Relaxed structures from a DFT study of the gas-phase oxidative addition Ru(dmbd)(CO)2 + HI → RuH(dmbd)I(CO)2; dmbd: 2,3-dimethylbutadiene

They can include metastable forms and fragments. Learned potentials proposed many of the starting structures.

A free molecule (8 C, 11 H, 1 I, 2 O and 1 Ru atoms, singlet), relaxed in ωB97X-D3(BJ):
23
pbc="F F F"
Ru 0.142 0.496 -1.098
C 1.097 -1.42 -0.513
H 2.185 -1.519 -0.564
H 0.543 -2.151 -1.101
C 0.553 -0.786 0.622
C 1.427 -0.395 1.787
H 2.477 -0.333 1.469
H 1.142 0.566 2.233
H 1.357 -1.172 2.566
C -0.87 -0.461 0.584
C -1.577 -0.809 -0.585
H -2.596 -0.429 -0.692
H -1.364 -1.715 -1.152
C -1.545 0.284 1.707
H -2.448 0.79 1.338
H -1.857 -0.436 2.482
H -0.895 1.033 2.176
C 1.815 1.229 -1.702
O 2.824 1.63 -2.038
C -1.015 1.875 -1.775
O -1.732 2.671 -2.156
H 0.363 1.584 0.035
I -0.026 -0.531 -3.624

The reactants' complex (8 C, 11 H, 1 I, 2 O and 1 Ru atoms, singlet), relaxed in ωB97X-D3(BJ):
23
pbc="F F F"
Ru -0.003 0.684 1.067
C 1.389 1.158 -0.436
H 2.46 1.087 -0.22
H 1.127 2.083 -0.962
C 0.738 -0.085 -0.825
C 1.522 -1.35 -1.068
H 2.479 -1.315 -0.526
H 0.984 -2.255 -0.753
H 1.754 -1.451 -2.142
C -0.681 -0.011 -0.909
C -1.283 1.263 -0.597
H -2.375 1.264 -0.507
H -0.883 2.175 -1.05
C -1.531 -1.227 -1.19
H -1.13 -2.143 -0.732
H -1.588 -1.393 -2.279
H -2.556 -1.074 -0.825
C 1.319 -0.11 2.174
O 2.143 -0.59 2.813
C -0.055 2.371 1.932
O -0.025 3.438 2.351
I -2.039 -0.464 2.385
H -1.767 -2.055 2.301
